Relaxed structures: I-42m Cu2ZnGeS4(103) on I-42d CuInS2(103)

1 cell of Cu2ZnGeS4(103) on 1 of CuInS2(103), with [010] along [010]; the film is strained by +4.6% and +4.5% in the plane and −3.4% along its normal. The learned potential PET-MAD placed the film on the substrate, for up to three pairs of terminations. DFT then relaxed up to 6 Å on each side of the interface, with the rest of the substrate held and the rest of the film rigid, and the same atoms of each slab alone.

The interface (32 Cu, 8 Ge, 16 In, 64 S and 8 Zn atoms), relaxed in r2SCAN+rVV10:
128
Lattice="5.4971 0 0 -2.7485 9.9401 0 0 0 60.48" pbc="T T F"
S 1.48 9.697 6.889
Cu 2.813 1.105 7.674
S 1.555 6.146 7.663
Cu 0.409 8.055 8.01
In 0.388 4.387 8.691
S 1.416 2.138 8.891
In 5.398 0.118 8.987
S -1.375 8.059 9.393
Cu 2.554 6.288 9.699
S 3.955 4.421 10.231
Cu 2.846 2.458 10.695
S 4.157 0.634 11.115
In -0.02 8.569 11.398
S 1.538 6.65 11.765
In 0 4.74 12.181
S 1.374 2.693 12.476
Cu 0 0.91 12.948
S -1.534 8.935 13.332
Cu 2.748 7.02 13.716
S -1.374 5.238 14.189
In 2.748 3.19 14.483
S 4.282 1.275 14.867
In 0 9.3 15.251
S 1.374 7.253 15.546
Cu 0 5.47 16.018
S 1.215 3.555 16.402
Cu 0 1.64 16.786
S -1.374 9.798 17.259
In 2.748 7.75 17.553
S -1.215 5.835 17.937
In 2.748 3.92 18.321
S 4.123 1.873 18.615
Cu 2.748 0.09 19.088
S 1.215 8.115 19.472
Cu 0 6.2 19.856
S 1.374 4.418 20.329
In 0 2.37 20.623
S 1.534 0.455 21.007
In 2.749 8.48 21.391
S -1.374 6.433 21.685
Cu 2.748 4.65 22.158
S 3.963 2.735 22.542
Cu 2.748 0.82 22.926
S 1.374 8.978 23.399
In 0 6.93 23.693
S 1.534 5.015 24.077
In 0 3.1 24.461
S 1.374 1.053 24.755
Cu 2.748 9.21 25.228
S -1.542 7.288 25.606
Cu 2.739 5.377 25.999
S 4.112 3.592 26.464
In 2.745 1.537 26.769
S 1.543 9.569 27.144
In 0 7.672 27.508
S 1.35 5.599 27.823
Cu 0.006 3.791 28.28
S 1.2 1.886 28.666
Cu 5.439 -0.001 29.121
S -1.377 8.156 29.518
In 2.773 6.115 29.769
S 4.24 4.156 30.177
In 2.709 2.145 30.633
S 4.139 0.213 30.974
Cu -0.02 8.411 31.373
S 1.291 6.537 31.785
Zn -0.03 4.526 32.159
S 1.226 2.63 32.533
Cu -0.048 0.705 32.777
S -1.482 8.765 33.101
Ge 2.749 6.929 33.56
S 3.954 5.017 33.91
Cu 2.705 3.077 34.237
S 4.062 1.24 34.538
Zn -0.044 9.258 34.933
S 1.319 7.267 35.276
Cu -0.033 5.41 35.615
S 1.204 3.483 35.952
Ge -0.091 1.627 36.325
S -1.541 9.719 36.731
Cu 2.719 7.77 37.045
S -1.44 5.905 37.378
Zn 2.688 3.942 37.747
S 4.05 1.976 38.111
Cu 2.726 0.1 38.441
S 1.209 8.097 38.761
Ge -0.077 6.224 39.161
S 1.207 4.352 39.56
Cu -0.03 2.403 39.874
S 1.308 0.538 40.207
Zn 2.688 8.515 40.576
S -1.447 6.549 40.941
Cu 2.726 4.673 41.27
S 3.957 2.73 41.59
Ge 2.672 0.857 41.991
S 1.207 8.925 42.39
Cu -0.03 6.976 42.704
S 1.308 5.11 43.037
Zn -0.061 3.147 43.406
S 1.302 1.181 43.77
Cu 2.726 9.246 44.1
S -1.54 7.303 44.42
Ge 2.672 5.43 44.82
S 3.956 3.557 45.219
Cu 2.719 1.608 45.533
S 1.308 9.683 45.866
Zn -0.061 7.72 46.235
S 1.302 5.754 46.599
Cu -0.022 3.878 46.929
S 1.209 1.935 47.249
Ge 5.421 0.063 47.649
S -1.541 8.13 48.048
Cu 2.719 6.181 48.363
S 4.068 4.358 48.692
Zn 2.671 2.432 49.066
S 4.041 0.45 49.404
Cu -0.033 8.526 49.818
S 1.202 6.579 50.056
Ge -0.101 4.746 50.506
S 1.151 2.849 50.862
Cu -0.158 0.955 51.235
S -1.528 9.021 51.528
Zn 2.718 6.899 51.909
Cu 3.003 3.073 52.057
S 4.098 5.033 52.299
Ge 0.361 9.249 52.643
S 3.908 1.285 53.02
S 1.268 7.583 53.609

The strained slab of I-42m Cu2ZnGeS4(103) alone (16 Cu, 8 Ge, 32 S and 8 Zn atoms), relaxed in r2SCAN+rVV10:
64
Lattice="5.4971 0 0 -2.7485 9.9401 0 0 0 35.84" pbc="T T F"
S 1.493 6.463 6.966
S 1.362 2.684 7.42
Cu -0.032 7.854 7.473
Zn 0.348 4.591 7.885
Cu 0.257 1.105 8.419
S -1.627 8.906 8.392
Ge 2.716 6.928 8.796
S 3.924 5.008 9.169
Cu 2.547 3.058 9.318
S 4.013 1.28 9.799
Zn -0.044 9.266 10.204
S 1.31 7.269 10.556
Cu -0.049 5.394 10.857
S 1.216 3.473 11.197
Ge -0.096 1.633 11.584
S -1.543 9.712 11.995
Cu 2.717 7.763 12.309
S -1.442 5.898 12.642
Zn 2.686 3.935 13.011
S 4.049 1.969 13.376
Cu 2.725 0.093 13.705
S 1.207 8.09 14.025
Ge -0.078 6.217 14.426
S 1.206 4.344 14.825
Cu -0.032 2.396 15.139
S 1.306 0.53 15.472
Zn 2.686 8.507 15.841
S -1.448 6.542 16.205
Cu 2.725 4.666 16.535
S 3.956 2.723 16.855
Ge 2.671 0.85 17.255
S 1.206 8.917 17.654
Cu -0.032 6.968 17.968
S 1.306 5.103 18.301
Zn -0.062 3.14 18.67
S 1.3 1.174 19.034
Cu 2.725 9.239 19.364
S -1.541 7.296 19.684
Ge 2.671 5.423 20.084
S 3.954 3.55 20.483
Cu 2.717 1.601 20.797
S 1.306 9.676 21.13
Zn -0.062 7.713 21.499
S 1.3 5.747 21.864
Cu -0.024 3.871 22.193
S 1.207 1.928 22.513
Ge 5.419 0.055 22.914
S -1.543 8.123 23.313
Cu 2.717 6.174 23.627
S 4.067 4.351 23.957
Zn 2.669 2.425 24.33
S 4.04 0.442 24.668
Cu -0.035 8.518 25.083
S 1.2 6.571 25.321
Ge -0.103 4.739 25.77
S 1.15 2.842 26.127
Cu -0.16 0.947 26.499
S -1.53 9.014 26.792
Zn 2.717 6.891 27.173
Cu 3.001 3.065 27.321
S 4.097 5.026 27.564
Ge 0.36 9.242 27.908
S 3.906 1.277 28.284
S 1.267 7.575 28.874

The interface (32 Cu, 8 Ge, 16 In, 64 S and 8 Zn atoms), relaxed in r2SCAN+rVV10:
128
Lattice="5.4971 0 0 -2.7485 9.9401 0 0 0 60.48" pbc="T T F"
S 1.615 1.602 6.93
S -1.238 7.577 7.744
In -2.329 9.812 7.88
S 4.051 3.594 8.631
In 3.095 5.795 8.859
Cu 2.523 1.773 8.955
S 1.226 9.82 9.433
Cu -0.121 7.92 9.726
S 1.232 6.123 10.385
In -0.005 3.933 10.586
S 1.545 2.067 11.023
In -0.043 0.182 11.396
S -1.378 8.098 11.672
Cu 2.752 6.288 12.123
S 3.963 4.375 12.543
Cu 2.748 2.46 12.927
S 4.123 0.678 13.4
In 0 8.57 13.694
S 1.534 6.655 14.078
In 0 4.74 14.462
S 1.374 2.693 14.756
Cu 0 0.91 15.229
S -1.534 8.935 15.613
Cu 2.748 7.02 15.997
S -1.374 5.238 16.47
In 2.748 3.19 16.764
S 4.282 1.275 17.148
In 0 9.3 17.532
S 1.374 7.253 17.826
Cu 0 5.47 18.299
S 1.215 3.555 18.683
Cu 0 1.64 19.067
S -1.374 9.798 19.539
In 2.748 7.75 19.834
S -1.215 5.835 20.218
In 2.748 3.92 20.602
S 4.123 1.873 20.896
Cu 2.748 0.09 21.369
S 1.215 8.115 21.753
Cu 0 6.2 22.136
S 1.374 4.418 22.609
In 0 2.37 22.904
S 1.534 0.455 23.288
In 2.749 8.48 23.671
S -1.374 6.433 23.966
Cu 2.748 4.65 24.439
S 3.963 2.735 24.823
Cu 2.748 0.82 25.206
S 1.374 8.978 25.679
In 0.011 6.923 25.957
S 1.531 5.005 26.371
In -0.001 3.073 26.742
S 1.388 1.047 27.033
Cu 2.752 9.217 27.509
S -1.548 7.276 27.868
Cu 2.736 5.357 28.297
S 4.138 3.598 28.74
In 2.688 1.595 29.1
S 1.493 9.585 29.398
In 0.017 7.645 29.736
S 1.432 5.613 30.172
Cu -0.024 3.827 30.626
S 1.222 1.94 31
Cu 0 0.043 31.294
S -1.538 8.053 31.688
Ge 2.716 6.07 32.022
S 3.995 4.262 32.348
Cu 2.707 2.366 32.684
S 4.068 0.529 33.028
Zn 0.016 8.55 33.493
S 1.315 6.532 33.746
Cu -0.043 4.666 34.072
S 1.226 2.76 34.423
Ge -0.063 0.912 34.805
S -1.548 8.965 35.216
Cu 2.706 7.023 35.522
S -1.422 5.185 35.848
Zn 2.699 3.232 36.225
S 4.066 1.271 36.581
Cu -0.034 9.369 36.906
S 1.212 7.444 37.229
Ge -0.073 5.571 37.629
S 1.211 3.699 38.028
Cu -0.026 1.75 38.342
S -1.437 9.825 38.675
Zn 2.692 7.861 39.044
S -1.443 5.896 39.408
Cu 2.73 4.02 39.738
S 3.961 2.077 40.058
Ge 2.676 0.204 40.459
S 1.211 8.271 40.858
Cu -0.026 6.322 41.172
S 1.312 4.457 41.505
Zn -0.057 2.494 41.874
S 1.305 0.528 42.238
Cu 2.73 8.593 42.568
S -1.536 6.65 42.888
Ge 2.676 4.777 43.288
S 3.959 2.904 43.687
Cu 2.722 0.955 44.001
S 1.312 9.03 44.334
Zn -0.057 7.067 44.703
S 1.305 5.101 45.067
Cu -0.019 3.225 45.397
S 1.212 1.282 45.717
Ge 2.676 9.35 46.117
S -1.538 7.477 46.516
Cu 2.722 5.528 46.83
S 4.06 3.663 47.163
Zn 2.692 1.7 47.532
S 1.305 9.674 47.897
Cu -0.019 7.798 48.226
S 1.212 5.855 48.546
Ge -0.088 3.998 48.953
S 1.22 2.151 49.34
Cu -0.041 0.234 49.686
S -1.433 8.309 49.979
Zn 2.727 6.313 50.329
S 4.017 4.351 50.729
Cu 2.519 2.559 51.222
S 3.943 0.623 51.384
Ge -0.027 8.649 51.74
Cu 0.261 4.475 52.113
S 1.116 6.67 52.123
Zn 0.369 1.051 52.682
Cu 2.733 7.722 53.004
S 1.391 2.951 53.147
S -1.248 9.097 53.571

The strained slab of I-42m Cu2ZnGeS4(103) alone (16 Cu, 8 Ge, 32 S and 8 Zn atoms), relaxed in r2SCAN+rVV10:
64
Lattice="5.4971 0 0 -2.7485 9.9401 0 0 0 35.84" pbc="T T F"
S -1.49 7.972 6.979
S 3.893 4.334 7.579
Ge 3.105 6.318 7.976
S 4.089 0.585 8.265
Cu 2.985 2.543 8.502
Zn -0.058 8.692 8.661
S 1.188 6.553 9.046
Cu -0.136 4.659 9.315
S 1.139 2.764 9.708
Ge -0.124 0.877 10.07
S -1.564 8.99 10.517
Cu 2.683 7.005 10.727
S 4.048 5.168 11.172
Zn 2.666 3.194 11.508
S 4.055 1.262 11.884
Cu -0.035 9.354 12.205
S 1.213 7.432 12.526
Ge -0.072 5.559 12.926
S 1.211 3.686 13.325
Cu -0.026 1.737 13.639
S -1.436 9.812 13.972
Zn 2.692 7.849 14.341
S -1.443 5.883 14.705
Cu 2.73 4.007 15.035
S 3.961 2.064 15.355
Ge 2.676 0.192 15.755
S 1.211 8.259 16.154
Cu -0.026 6.31 16.469
S 1.312 4.445 16.801
Zn -0.057 2.482 17.171
S 1.306 0.516 17.535
Cu 2.73 8.58 17.864
S -1.536 6.637 18.184
Ge 2.676 4.764 18.585
S 3.96 2.892 18.984
Cu 2.722 0.943 19.298
S 1.312 9.018 19.631
Zn -0.057 7.055 20
S 1.306 5.089 20.364
Cu -0.018 3.213 20.694
S 1.213 1.27 21.014
Ge 2.676 9.337 21.414
S -1.537 7.465 21.813
Cu 2.723 5.516 22.127
S 4.061 3.65 22.46
Zn 2.692 1.687 22.829
S 1.306 9.662 23.194
Cu -0.018 7.786 23.523
S 1.213 5.843 23.843
Ge -0.088 3.985 24.25
S 1.22 2.139 24.637
Cu -0.04 0.222 24.983
S -1.433 8.297 25.276
Zn 2.727 6.301 25.626
S 4.018 4.338 26.026
Cu 2.52 2.547 26.519
S 3.943 0.611 26.681
Ge -0.027 8.636 27.037
Cu 0.262 4.462 27.41
S 1.116 6.658 27.42
Zn 0.369 1.039 27.979
Cu 2.733 7.71 28.3
S 1.391 2.938 28.444
S -1.248 9.084 28.867

The interface (32 Cu, 8 Ge, 16 In, 64 S and 8 Zn atoms), relaxed in r2SCAN+rVV10:
128
Lattice="5.4971 0 0 -2.7485 9.9401 0 0 0 60.48" pbc="T T F"
S 1.48 9.697 6.88
Cu 2.813 1.105 7.665
S 1.555 6.146 7.653
Cu 0.409 8.055 8
In 0.388 4.387 8.681
S 1.416 2.138 8.881
In 5.398 0.118 8.977
S -1.375 8.059 9.383
Cu 2.554 6.288 9.689
S 3.955 4.421 10.221
Cu 2.846 2.458 10.685
S 4.157 0.634 11.106
In -0.02 8.569 11.388
S 1.538 6.65 11.756
In 0 4.74 12.171
S 1.374 2.693 12.466
Cu 0 0.91 12.939
S -1.534 8.935 13.322
Cu 2.748 7.02 13.706
S -1.374 5.238 14.179
In 2.748 3.19 14.473
S 4.282 1.275 14.857
In 0 9.3 15.241
S 1.374 7.253 15.536
Cu 0 5.47 16.008
S 1.215 3.555 16.392
Cu 0 1.64 16.776
S -1.374 9.798 17.249
In 2.748 7.75 17.543
S -1.215 5.835 17.927
In 2.748 3.92 18.311
S 4.123 1.873 18.605
Cu 2.748 0.09 19.078
S 1.215 8.115 19.462
Cu 0 6.2 19.846
S 1.374 4.418 20.319
In 0 2.37 20.613
S 1.534 0.455 20.997
In 2.749 8.48 21.381
S -1.374 6.433 21.675
Cu 2.748 4.65 22.148
S 3.963 2.735 22.532
Cu 2.748 0.82 22.916
S 1.374 8.978 23.389
In 0 6.93 23.683
S 1.534 5.015 24.067
In 0 3.1 24.451
S 1.374 1.053 24.745
Cu 2.748 9.21 25.218
S -1.538 7.291 25.597
Cu 2.748 5.382 25.977
S 4.115 3.595 26.466
In 2.759 1.526 26.748
S 1.532 9.554 27.125
In -0.048 7.682 27.548
S 1.347 5.598 27.788
Cu -0.002 3.81 28.289
S 1.206 1.901 28.647
Cu 2.734 9.916 29.083
S -1.367 8.149 29.567
In 2.712 6.191 29.744
S 4.219 4.14 30.175
In 2.717 1.962 30.61
S 4.174 0.119 30.916
S 1.189 6.45 31.728
Ge -0.022 4.57 32.077
S 1.14 2.663 32.506
Cu -0.086 0.643 32.727
S -1.389 8.848 33.026
Zn 2.751 7.016 33.524
S 4.056 4.934 33.784
Cu 2.721 3.068 34.156
S 3.953 1.136 34.463
Ge -0.112 9.227 34.815
S 1.191 7.366 35.261
Cu -0.054 5.428 35.567
S 1.31 3.581 35.903
Zn -0.068 1.603 36.266
S -1.433 9.606 36.627
Cu 2.706 7.769 36.949
S -1.542 5.841 37.275
Ge 2.67 3.968 37.676
S 3.953 2.095 38.075
Cu 2.716 0.146 38.389
S 1.306 8.221 38.722
Zn -0.063 6.258 39.091
S 1.299 4.292 39.455
Cu -0.025 2.416 39.785
S 1.206 0.473 40.105
Ge 2.67 8.541 40.505
S -1.544 6.668 40.904
Cu 2.716 4.719 41.218
S 4.054 2.854 41.551
Zn 2.686 0.891 41.92
S 1.299 8.865 42.284
Cu -0.025 6.989 42.614
S 1.206 5.046 42.934
Ge -0.079 3.173 43.334
S 1.205 1.301 43.733
Cu 2.716 9.292 44.047
S -1.443 7.427 44.38
Zn 2.686 5.464 44.749
S 4.048 3.498 45.114
Cu 2.724 1.622 45.443
S 1.206 9.619 45.763
Ge -0.079 7.746 46.164
S 1.205 5.873 46.563
Cu -0.032 3.925 46.877
S 1.306 2.059 47.21
Zn 5.434 0.096 47.579
S -1.449 8.071 47.943
Cu 2.724 6.195 48.273
S 3.955 4.252 48.593
Ge 2.654 2.394 48.999
S 3.962 0.548 49.387
Cu -0.046 8.571 49.733
S 1.31 6.706 50.025
Zn -0.028 4.71 50.376
S 1.263 2.747 50.776
Cu -0.235 0.956 51.268
S -1.56 8.96 51.43
Ge 2.715 7.045 51.787
Cu 3.004 2.871 52.159
S 3.859 5.067 52.17
Zn 0.363 9.388 52.728
Cu -0.022 6.119 53.05
S 4.133 1.347 53.194
S 1.495 7.493 53.617
